Relaxed structures from a DFT study of interstitial Au at the coherent twin boundary on (111) in Ge (Fd-3m)

They can include metastable forms, forms that only their symmetry keeps from distorting, and reference structures, such as a clean host or a free molecule. Many lattices were held, and may come from another functional. Learned potentials proposed many of the starting structures, and made any amorphous part.

A periodic cell with the fault and a point defect at one site (1 Au and 240 Ge atoms, charge +1), relaxed in r2SCAN:
241
Lattice="12.0491 -6.9566 0 0 13.9131 0 0 0 32.8123" pbc="T T T"
Ge 6.019 -3.476 2.434
Ge 10.02 -3.467 2.41
Ge 4.012 -0.033 2.395
Ge 8.032 -0.001 2.431
Ge 12.027 0.01 2.41
Ge 1.965 3.502 2.394
Ge 6.049 3.495 2.396
Ge 10.036 3.48 2.435
Ge 4.015 6.962 2.429
Ge 8.033 6.964 2.431
Ge 12.043 6.953 2.429
Ge 2.001 10.429 2.431
Ge 4.006 2.324 3.061
Ge 12.019 -4.633 3.215
Ge 1.988 5.821 3.214
Ge 8.028 -4.632 3.251
Ge 6.027 -1.157 3.252
Ge 10.039 -1.16 3.255
Ge 8.032 2.315 3.252
Ge 12.042 2.319 3.251
Ge 6.026 5.802 3.251
Ge 10.037 5.798 3.252
Ge 4.013 9.278 3.252
Ge 2.004 12.749 3.251
Ge 4.087 2.275 5.477
Ge 8.037 -4.63 5.708
Ge 12.006 -4.636 5.662
Ge 6.047 -1.164 5.711
Ge 10.058 -1.171 5.715
Ge 8.047 2.299 5.711
Ge 12.043 2.309 5.709
Ge 1.983 5.833 5.661
Ge 6.119 5.825 5.716
Ge 10.058 5.802 5.708
Ge 4.019 9.257 5.708
Ge 2.03 12.657 5.716
Ge 1.955 1.097 6.358
Ge 4.043 4.715 6.353
Ge 4.062 -2.347 6.547
Ge 8.051 -2.32 6.544
Ge 10.051 1.143 6.544
Ge 6.028 1.157 6.527
Ge 0.025 4.623 6.539
Ge 8.08 4.611 6.547
Ge 12.042 4.617 6.546
Ge 2.003 8.125 6.543
Ge 6.038 8.133 6.546
Ge 10.031 8.115 6.543
Au 3.065 2.873 7.785
Ge 4.063 -2.346 9.021
Ge 8.052 -2.32 9.024
Ge 10.052 1.143 9.024
Ge 6.028 1.158 9.041
Ge 0.026 4.623 9.029
Ge 8.081 4.611 9.02
Ge 12.042 4.617 9.021
Ge 2.004 8.125 9.025
Ge 6.039 8.133 9.021
Ge 10.032 8.116 9.025
Ge 1.955 1.096 9.212
Ge 4.044 4.716 9.214
Ge 8.038 -4.63 9.859
Ge 12.007 -4.635 9.906
Ge 6.048 -1.163 9.857
Ge 10.059 -1.171 9.853
Ge 8.047 2.3 9.857
Ge 12.043 2.309 9.859
Ge 1.984 5.833 9.907
Ge 6.12 5.825 9.852
Ge 10.058 5.802 9.86
Ge 4.02 9.257 9.86
Ge 2.031 12.656 9.852
Ge 4.088 2.275 10.091
Ge 8.03 -4.632 12.317
Ge 6.03 -1.156 12.315
Ge 10.042 -1.159 12.313
Ge 8.034 2.316 12.315
Ge 12.044 2.319 12.316
Ge 6.028 5.803 12.317
Ge 10.04 5.798 12.316
Ge 4.015 9.278 12.316
Ge 2.007 12.749 12.317
Ge 12.021 -4.633 12.353
Ge 1.991 5.821 12.354
Ge 4.008 2.324 12.506
Ge 6.021 -3.476 13.133
Ge 8.035 0 13.136
Ge 10.038 3.481 13.133
Ge 4.018 6.962 13.139
Ge 8.036 6.964 13.136
Ge 12.046 6.953 13.139
Ge 2.003 10.429 13.137
Ge 10.022 -3.466 13.158
Ge 4.015 -0.032 13.173
Ge 12.03 0.01 13.158
Ge 1.967 3.502 13.174
Ge 6.051 3.496 13.172
Ge 6.023 -3.476 15.592
Ge 10.033 -3.471 15.61
Ge 0.002 -0.002 15.596
Ge 4.016 -0.015 15.623
Ge 8.034 0.001 15.594
Ge 12.04 0.007 15.61
Ge 1.996 3.487 15.624
Ge 6.039 3.49 15.622
Ge 10.04 3.482 15.593
Ge 4.021 6.959 15.596
Ge 8.034 6.96 15.595
Ge 2.008 10.435 15.596
Ge 10.042 -5.794 16.41
Ge 8.025 -2.314 16.418
Ge 12.037 -2.31 16.429
Ge 2.006 1.159 16.416
Ge 6.026 1.16 16.413
Ge 10.034 1.166 16.418
Ge 4.016 4.642 16.416
Ge 8.044 4.647 16.426
Ge 2.008 8.116 16.41
Ge 6.026 8.119 16.411
Ge -0.001 11.593 16.411
Ge 4.015 11.582 16.426
Ge 10.041 -5.795 18.867
Ge 8.028 -2.314 18.872
Ge 12.043 -2.313 18.88
Ge 2.006 1.161 18.871
Ge 6.025 1.162 18.869
Ge 10.037 1.165 18.872
Ge 4.016 4.642 18.871
Ge 8.037 4.644 18.878
Ge 2.008 8.118 18.867
Ge 6.025 8.119 18.867
Ge -0.001 11.596 18.868
Ge 4.015 11.59 18.878
Ge 8.032 -4.635 19.681
Ge 12.047 -4.635 19.683
Ge 2.007 -1.159 19.682
Ge 6.021 -1.157 19.685
Ge 10.034 -1.154 19.686
Ge 4.015 2.321 19.68
Ge 8.03 2.323 19.686
Ge 2.006 5.8 19.683
Ge 6.024 5.801 19.682
Ge 10.044 5.801 19.687
Ge -0.001 9.277 19.681
Ge 4.015 9.272 19.687
Ge 8.032 -4.635 22.133
Ge 12.047 -4.634 22.135
Ge 2.007 -1.157 22.134
Ge 6.022 -1.156 22.137
Ge 10.037 -1.155 22.137
Ge 4.015 2.322 22.133
Ge 8.03 2.323 22.137
Ge 2.006 5.801 22.135
Ge 6.024 5.801 22.134
Ge 10.042 5.801 22.138
Ge -0.001 9.279 22.133
Ge 4.015 9.276 22.138
Ge 6.023 -3.476 22.951
Ge 10.038 -3.475 22.952
Ge 0 0.003 22.952
Ge 4.013 0.003 22.952
Ge 8.028 0.004 22.953
Ge 12.046 0.003 22.951
Ge 2.006 3.481 22.951
Ge 6.021 3.482 22.951
Ge 10.039 3.481 22.952
Ge 4.014 6.957 22.952
Ge 8.031 6.96 22.952
Ge 2.006 10.437 22.952
Ge 6.022 -3.477 25.427
Ge 10.037 -3.476 25.427
Ge -0.001 0.003 25.426
Ge 4.012 0.002 25.427
Ge 8.027 0.004 25.426
Ge 12.045 0.003 25.427
Ge 2.005 3.481 25.427
Ge 6.02 3.481 25.427
Ge 10.039 3.481 25.427
Ge 4.014 6.957 25.426
Ge 8.03 6.959 25.427
Ge 2.005 10.436 25.427
Ge 8.031 -4.635 26.245
Ge 12.046 -4.635 26.243
Ge 2.006 -1.158 26.245
Ge 6.021 -1.156 26.242
Ge 10.036 -1.155 26.241
Ge 4.014 2.321 26.245
Ge 8.03 2.323 26.242
Ge 12.047 2.321 26.245
Ge 2.006 5.8 26.243
Ge 6.023 5.8 26.244
Ge 10.041 5.801 26.241
Ge 4.014 9.275 26.241
Ge 8.029 -4.636 28.698
Ge 12.044 -4.636 28.695
Ge 6.018 -1.158 28.693
Ge 10.032 -1.155 28.692
Ge 4.012 2.32 28.698
Ge 8.027 2.323 28.694
Ge 12.045 2.32 28.698
Ge 2.004 5.799 28.695
Ge 6.022 5.8 28.697
Ge 10.042 5.801 28.692
Ge 4.013 9.272 28.692
Ge 2.004 12.753 28.697
Ge 10.038 -5.795 29.512
Ge 8.026 -2.315 29.507
Ge 12.041 -2.314 29.499
Ge 2.003 1.16 29.508
Ge 6.022 1.161 29.51
Ge 10.034 1.164 29.507
Ge 4.013 4.641 29.508
Ge 8.035 4.643 29.501
Ge 12.046 4.639 29.512
Ge 2.006 8.117 29.512
Ge 6.022 8.118 29.512
Ge 4.013 11.589 29.501
Ge 10.039 -5.795 31.969
Ge 8.022 -2.315 31.961
Ge 12.034 -2.311 31.95
Ge 2.002 1.159 31.963
Ge 6.023 1.159 31.966
Ge 10.031 1.165 31.961
Ge 4.014 4.641 31.963
Ge 8.041 4.646 31.953
Ge 12.045 4.636 31.968
Ge 2.004 8.115 31.969
Ge 6.023 8.119 31.968
Ge 4.012 11.581 31.953
Ge 6.02 -3.477 32.787
Ge 10.03 -3.472 32.77
Ge 4.012 -0.016 32.756
Ge 8.031 0.001 32.785
Ge 12.037 0.006 32.77
Ge 1.993 3.487 32.756
Ge 6.036 3.489 32.757
Ge 10.037 3.481 32.787
Ge 4.018 6.959 32.783
Ge 8.032 6.96 32.784
Ge 2.005 10.434 32.784
Ge -0.001 13.91 32.784

A periodic cell with the fault and a point defect at one site (1 Au and 240 Ge atoms, charge +1), relaxed in r2SCAN:
241
Lattice="12.0491 -6.9566 0 0 13.9131 0 0 0 32.8123" pbc="T T T"
Ge 10.041 -3.484 2.438
Ge 4.017 -0.005 2.442
Ge 8.033 -0.006 2.442
Ge 2.009 3.473 2.442
Ge 6.026 3.473 2.442
Ge 10.043 3.473 2.438
Ge 0 6.952 2.438
Ge 4.017 6.951 2.442
Ge 8.035 6.953 2.438
Ge 2.009 10.428 2.437
Ge 6.024 10.428 2.437
Ge 0.001 13.907 2.441
Ge 6.025 -1.168 3.252
Ge 10.043 -1.166 3.253
Ge 0 2.314 3.252
Ge 4.018 2.314 3.257
Ge 8.037 2.314 3.253
Ge 2.007 5.793 3.253
Ge 6.029 5.793 3.252
Ge 10.042 5.791 3.252
Ge 0.002 9.271 3.252
Ge 4.018 9.27 3.253
Ge 8.034 9.272 3.251
Ge 2.01 12.745 3.252
Ge 12.044 -4.648 5.705
Ge 6.024 -1.175 5.706
Ge 10.044 -1.172 5.706
Ge 4.017 2.31 5.712
Ge 8.039 2.308 5.705
Ge 2.004 5.792 5.705
Ge 6.031 5.792 5.705
Ge 10.04 5.786 5.706
Ge 0.003 9.269 5.705
Ge 4.017 9.267 5.706
Ge 8.032 9.269 5.705
Ge 2.009 12.738 5.705
Ge 8.036 -2.326 6.528
Ge 2.004 1.145 6.514
Ge 6.033 1.144 6.514
Ge 10.05 1.147 6.521
Ge 0.001 4.625 6.529
Ge 4.019 4.639 6.513
Ge 8.035 4.625 6.529
Ge 2.01 8.111 6.525
Ge 6.026 8.111 6.524
Ge 10.035 8.104 6.52
Ge 0 11.587 6.528
Ge 4.018 11.582 6.533
Ge 8.035 -2.324 9.005
Ge 12.046 -2.33 9.008
Ge 1.996 1.14 8.989
Ge 6.041 1.139 8.99
Ge 10.058 1.146 8.996
Ge 8.039 4.626 9.008
Ge 4.018 4.677 8.986
Ge 2.008 8.118 9.001
Ge 6.028 8.118 9.001
Ge 10.028 8.103 8.996
Ge 0.001 11.589 9.005
Ge 4.018 11.577 9.013
Ge 4.017 2.338 9.707
Ge 12.037 -4.658 9.811
Ge 6.023 -1.175 9.832
Ge 10.041 -1.169 9.831
Ge 8.047 2.298 9.811
Ge 1.997 5.802 9.821
Ge 6.038 5.803 9.821
Ge 10.042 5.788 9.831
Ge 0.003 9.273 9.83
Ge 4.017 9.257 9.841
Ge 8.032 9.273 9.83
Ge 2.011 12.739 9.831
Ge 4.019 2.224 12.131
Ge 11.957 -4.746 12.261
Ge 6.022 -1.201 12.287
Ge 10.054 -1.188 12.287
Ge 8.13 2.209 12.262
Ge 1.983 5.796 12.274
Ge 6.054 5.797 12.274
Ge 10.032 5.768 12.287
Ge 4.018 9.229 12.301
Ge 0.012 9.271 12.286
Ge 8.025 9.272 12.285
Ge 2.015 12.713 12.286
Ge 1.847 3.458 13.024
Ge 6.19 3.459 13.022
Ge 10.026 -3.496 13.12
Ge 8.036 -0.074 13.133
Ge 4.018 -0.037 13.097
Ge 12.038 0.005 13.108
Ge 10.058 3.46 13.12
Ge 4.018 6.901 13.133
Ge 8.047 6.962 13.108
Ge 2.02 10.404 13.12
Ge 6.015 10.403 13.12
Ge -0.001 13.84 13.131
Au 4.021 3.474 14.36
Ge 6.015 -3.458 15.578
Ge 10.025 -3.472 15.579
Ge 4.017 0.046 15.566
Ge 8.046 -0.018 15.591
Ge 10.059 3.484 15.579
Ge 12.038 6.939 15.59
Ge -0.001 7.019 15.566
Ge 4.017 6.984 15.603
Ge 8.036 7.019 15.566
Ge 2.021 10.456 15.578
Ge 1.841 3.486 15.678
Ge 6.194 3.484 15.68
Ge 10.053 -5.78 16.411
Ge 4.017 -2.283 16.398
Ge 8.023 -2.327 16.415
Ge 11.952 -2.22 16.439
Ge 1.98 1.148 16.427
Ge 6.053 1.147 16.428
Ge 10.03 1.176 16.412
Ge 8.13 4.736 16.439
Ge 2.012 8.147 16.413
Ge 6.021 8.146 16.413
Ge 0.011 11.587 16.414
Ge 4.014 4.726 16.575
Ge 10.041 -5.798 18.87
Ge 4.017 -2.312 18.861
Ge 8.031 -2.327 18.873
Ge 12.037 -2.309 18.893
Ge 1.996 1.142 18.882
Ge 6.038 1.142 18.883
Ge 10.042 1.158 18.871
Ge 8.047 4.646 18.892
Ge 2.011 8.12 18.871
Ge 6.023 8.12 18.871
Ge 0.003 11.586 18.872
Ge 4.017 4.608 19.002
Ge 12.044 -4.637 19.69
Ge 6.025 -1.173 19.698
Ge 10.026 -1.156 19.703
Ge 4.016 2.268 19.713
Ge 8.038 2.319 19.691
Ge 1.993 5.808 19.71
Ge 6.04 5.807 19.71
Ge 10.055 5.8 19.702
Ge -0.001 9.27 19.693
Ge 4.016 9.282 19.685
Ge 8.033 9.27 19.693
Ge 2.007 12.741 19.698
Ge 8.035 -4.64 22.147
Ge 0 2.322 22.146
Ge 8.035 2.321 22.146
Ge 0 9.273 22.147
Ge 4.017 9.279 22.142
Ge 6.025 -1.165 22.151
Ge 10.035 -1.157 22.154
Ge 4.017 2.305 22.163
Ge 2.002 5.802 22.162
Ge 6.031 5.802 22.161
Ge 10.048 5.8 22.154
Ge 2.009 12.749 22.151
Ge 10.039 -3.478 22.967
Ge 0.005 0.003 22.968
Ge 4.016 -0.013 22.977
Ge 8.028 0.002 22.969
Ge 12.041 0.002 22.975
Ge 2.008 3.477 22.967
Ge 6.025 3.477 22.965
Ge 10.043 3.479 22.967
Ge 4.016 6.961 22.967
Ge 8.04 6.958 22.974
Ge 2.007 10.431 22.968
Ge 6.026 10.43 22.967
Ge 10.041 -3.48 25.443
Ge 0.001 0 25.444
Ge 8.03 0 25.445
Ge 12.046 -0.001 25.449
Ge 2.008 3.476 25.443
Ge 6.025 3.477 25.442
Ge 10.041 3.477 25.443
Ge 4.016 6.957 25.443
Ge 8.035 6.956 25.449
Ge 2.007 10.432 25.444
Ge 6.025 10.432 25.444
Ge 4.016 -0.006 25.45
Ge 8.034 -4.638 26.263
Ge 6.026 -1.163 26.263
Ge 10.039 -1.161 26.262
Ge 0.001 2.319 26.262
Ge 4.018 2.316 26.261
Ge 8.033 2.319 26.262
Ge 2.009 5.796 26.26
Ge 6.025 5.796 26.26
Ge 10.044 5.796 26.262
Ge 0 9.275 26.263
Ge 4.017 9.275 26.262
Ge 2.007 12.75 26.263
Ge 6.025 -1.162 28.716
Ge 10.04 -1.162 28.715
Ge 0 2.317 28.715
Ge 4.016 2.317 28.714
Ge 8.032 2.317 28.715
Ge 2.009 5.795 28.713
Ge 6.024 5.795 28.713
Ge 10.041 5.795 28.715
Ge -0.001 9.274 28.716
Ge 4.016 9.274 28.715
Ge 8.032 9.273 28.716
Ge 2.007 12.751 28.716
Ge 4.017 -2.32 29.528
Ge 8.033 -2.321 29.529
Ge 2.009 1.157 29.527
Ge 6.025 1.157 29.528
Ge 10.041 1.157 29.527
Ge 0.001 4.636 29.527
Ge 4.017 4.636 29.528
Ge 8.033 4.636 29.527
Ge 2.008 8.114 29.527
Ge 6.024 8.113 29.527
Ge 10.042 8.114 29.527
Ge 0 11.592 29.529
Ge 8.033 -2.322 31.984
Ge 2.009 1.156 31.983
Ge 6.025 1.156 31.984
Ge 10.04 1.156 31.982
Ge 0.001 4.634 31.983
Ge 4.017 4.634 31.984
Ge 8.033 4.635 31.983
Ge 2.009 8.112 31.982
Ge 6.024 8.112 31.982
Ge 10.042 8.112 31.982
Ge 0 11.591 31.983
Ge 4.016 11.591 31.983
Ge 10.042 -3.481 32.795
Ge 4.017 -0.003 32.798
Ge 8.033 -0.004 32.798
Ge 2.009 3.475 32.798
Ge 6.026 3.475 32.798
Ge 10.042 3.475 32.795
Ge 0 6.954 32.795
Ge 4.017 6.953 32.798
Ge 8.034 6.954 32.796
Ge 2.009 10.431 32.795
Ge 6.025 10.431 32.795
Ge 0.001 13.91 32.798

A periodic cell with the fault and a point defect at one site (1 Au and 240 Ge atoms, charge +1), relaxed in r2SCAN:
241
Lattice="12.0491 -6.9566 0 0 13.9131 0 0 0 32.8123" pbc="T T T"
Ge 6.026 -3.476 2.443
Ge 10.044 -3.478 2.443
Ge 0.002 0.001 2.442
Ge 4.018 0.001 2.444
Ge 8.034 0.001 2.442
Ge 2.01 3.479 2.444
Ge 6.026 3.479 2.445
Ge 10.042 3.479 2.444
Ge 0.002 6.957 2.443
Ge 4.018 6.957 2.442
Ge 8.034 6.957 2.444
Ge 2.01 10.437 2.444
Ge 8.035 -4.637 3.255
Ge 2.01 -1.157 3.258
Ge 6.028 -1.157 3.258
Ge 10.043 -1.158 3.255
Ge 0.003 2.319 3.258
Ge 4.018 2.32 3.259
Ge 8.034 2.319 3.258
Ge 2.012 5.798 3.258
Ge 6.025 5.798 3.258
Ge 10.044 5.798 3.256
Ge 0.002 9.277 3.255
Ge 4.019 9.276 3.255
Ge 8.034 -4.637 5.707
Ge 2.009 -1.157 5.713
Ge 6.027 -1.157 5.713
Ge 10.043 -1.159 5.709
Ge 0.003 2.317 5.713
Ge 4.018 2.319 5.713
Ge 8.033 2.317 5.713
Ge 2.012 5.798 5.713
Ge 6.024 5.798 5.713
Ge 10.043 5.798 5.709
Ge 0.001 9.276 5.707
Ge 4.018 9.276 5.709
Ge 10.041 -5.796 6.527
Ge 4.019 -2.317 6.523
Ge 8.037 -2.32 6.527
Ge 2.013 1.162 6.537
Ge 6.024 1.162 6.537
Ge 10.045 1.16 6.527
Ge 0.003 4.638 6.523
Ge 4.019 4.636 6.537
Ge 8.035 4.638 6.523
Ge 2.01 8.119 6.527
Ge 6.027 8.119 6.527
Ge 0.001 11.594 6.527
Ge 4.019 -2.315 8.997
Ge 8.039 -2.321 9.003
Ge 2.013 1.162 9.017
Ge 6.024 1.162 9.017
Ge 10.048 1.158 9.003
Ge 0.005 4.637 8.996
Ge 4.019 4.635 9.017
Ge 8.033 4.637 8.996
Ge 12.047 4.635 9.004
Ge 2.01 8.122 9.003
Ge 6.027 8.122 9.003
Ge 10.038 8.115 9.003
Ge 8.034 -4.638 9.832
Ge 12.045 -4.638 9.817
Ge 6.029 -1.164 9.817
Ge 10.049 -1.163 9.817
Ge 8.04 2.319 9.817
Ge 2.008 5.803 9.817
Ge 6.028 5.802 9.816
Ge 10.036 5.794 9.817
Ge 0.001 9.276 9.832
Ge 4.018 9.283 9.817
Ge 2.007 12.749 9.817
Ge 4.017 2.319 9.859
Ge 8.035 -4.637 12.289
Ge 12.038 -4.632 12.268
Ge 6.03 -1.173 12.267
Ge 10.053 -1.165 12.268
Ge 4.018 2.32 12.332
Ge 8.049 2.324 12.267
Ge 2 5.807 12.267
Ge 6.038 5.808 12.267
Ge 10.033 5.792 12.269
Ge 0.002 9.276 12.29
Ge 4.018 9.288 12.268
Ge 2.008 12.74 12.268
Ge 10.039 -3.475 13.108
Ge 4.019 -0.032 13.093
Ge 8.041 -0.003 13.056
Ge 12.047 0.001 13.108
Ge 1.982 3.495 13.093
Ge 6.053 3.495 13.091
Ge 10.045 3.482 13.108
Ge 4.018 6.965 13.056
Ge 8.038 6.958 13.108
Ge 12.045 6.954 13.057
Ge 2.011 10.431 13.108
Ge 6.025 10.432 13.108
Ge 4.025 -0.189 15.547
Ge 8.134 -0.053 15.5
Ge 1.847 3.578 15.548
Ge 6.185 3.57 15.545
Ge 11.959 6.903 15.5
Ge 4.021 7.07 15.5
Ge 6.037 -3.483 15.569
Ge 10.026 -3.487 15.569
Ge 10.054 3.472 15.569
Ge 0.003 6.969 15.569
Ge 8.035 6.97 15.569
Ge 1.994 10.425 15.569
Au 4.018 2.318 15.987
Ge 10.029 -5.792 16.404
Ge 8.032 -2.331 16.404
Ge 1.849 1.069 16.428
Ge 6.187 1.058 16.426
Ge 10.058 1.168 16.403
Ge 4.011 4.828 16.426
Ge 1.997 8.12 16.404
Ge 6.041 8.126 16.403
Ge 0 11.58 16.404
Ge 11.95 -2.266 16.474
Ge 8.126 4.691 16.473
Ge 4.013 11.482 16.473
Ge 8.037 -2.32 18.865
Ge 12.042 -2.315 18.917
Ge 1.981 1.144 18.883
Ge 6.052 1.142 18.88
Ge 10.044 1.156 18.864
Ge 8.039 4.641 18.917
Ge 12.045 4.637 18.865
Ge 4.016 4.67 18.88
Ge 2.01 8.119 18.864
Ge 6.024 8.12 18.864
Ge 10.039 8.113 18.865
Ge 4.016 11.586 18.917
Ge 4.017 2.319 19.641
Ge 8.033 -4.638 19.683
Ge 12.035 -4.643 19.706
Ge 6.035 -1.17 19.706
Ge 10.03 -1.154 19.704
Ge 8.046 2.313 19.705
Ge 2.005 5.811 19.706
Ge 6.027 5.811 19.705
Ge 10.05 5.802 19.704
Ge 0 9.275 19.683
Ge 4.016 9.263 19.704
Ge 1.997 12.744 19.706
Ge 8.034 -4.638 22.141
Ge 4.017 2.319 22.113
Ge 0.001 9.276 22.141
Ge 12.044 -4.637 22.156
Ge 6.027 -1.165 22.156
Ge 10.034 -1.155 22.156
Ge 8.038 2.319 22.156
Ge 2.005 5.802 22.156
Ge 6.028 5.802 22.156
Ge 10.047 5.8 22.156
Ge 4.017 9.268 22.156
Ge 2.006 12.749 22.156
Ge 10.036 -3.476 22.97
Ge 0.002 0.001 22.976
Ge 4.016 0.003 22.955
Ge 8.029 0.001 22.977
Ge 12.044 0.003 22.969
Ge 2.01 3.476 22.955
Ge 6.022 3.477 22.955
Ge 10.045 3.48 22.969
Ge 4.015 6.953 22.977
Ge 8.036 6.959 22.969
Ge 2.007 10.429 22.969
Ge 6.025 10.428 22.969
Ge 10.038 -3.478 25.446
Ge 4.015 0.003 25.436
Ge 12.047 0.001 25.445
Ge 2.01 3.476 25.436
Ge 6.021 3.476 25.436
Ge 10.042 3.478 25.446
Ge 8.033 6.958 25.446
Ge 2.007 10.432 25.446
Ge 6.025 10.433 25.445
Ge 0 0 25.45
Ge 8.031 0 25.45
Ge 4.016 6.956 25.45
Ge 8.033 -4.637 26.266
Ge 2.011 -1.159 26.26
Ge 6.022 -1.159 26.26
Ge 10.041 -1.159 26.264
Ge 0.001 2.321 26.26
Ge 4.017 2.319 26.259
Ge 8.032 2.321 26.26
Ge 2.007 5.795 26.26
Ge 6.026 5.795 26.26
Ge 10.041 5.797 26.264
Ge 0 9.276 26.266
Ge 4.017 9.276 26.264
Ge 8.032 -4.638 28.718
Ge 2.009 -1.16 28.714
Ge 6.022 -1.16 28.714
Ge 10.041 -1.16 28.717
Ge 0 2.32 28.714
Ge 4.016 2.318 28.714
Ge 8.031 2.32 28.715
Ge 2.007 5.795 28.714
Ge 6.025 5.795 28.715
Ge 10.04 5.797 28.717
Ge 0 9.275 28.718
Ge 4.016 9.275 28.717
Ge 10.042 -5.797 29.529
Ge 4.016 -2.319 29.53
Ge 8.032 -2.318 29.529
Ge 2.009 1.16 29.528
Ge 6.024 1.16 29.528
Ge 10.04 1.16 29.529
Ge 0 4.638 29.53
Ge 4.016 4.637 29.528
Ge 8.033 4.638 29.531
Ge 2.009 8.115 29.529
Ge 6.025 8.115 29.529
Ge 0.001 11.595 29.529
Ge 10.042 -5.797 31.985
Ge 4.017 -2.318 31.986
Ge 8.033 -2.318 31.985
Ge 2.009 1.16 31.984
Ge 6.025 1.16 31.985
Ge 10.041 1.16 31.985
Ge 0.001 4.638 31.986
Ge 4.017 4.638 31.985
Ge 8.033 4.638 31.986
Ge 2.009 8.116 31.985
Ge 6.025 8.116 31.985
Ge 0.001 11.595 31.985
Ge 6.026 -3.477 32.799
Ge 10.042 -3.478 32.799
Ge 0.002 0.001 32.798
Ge 4.018 0.001 32.8
Ge 8.034 0.001 32.799
Ge 2.01 3.479 32.8
Ge 6.026 3.479 32.8
Ge 10.042 3.479 32.8
Ge 0.002 6.957 32.799
Ge 4.018 6.957 32.799
Ge 8.034 6.957 32.8
Ge 2.01 10.436 32.8
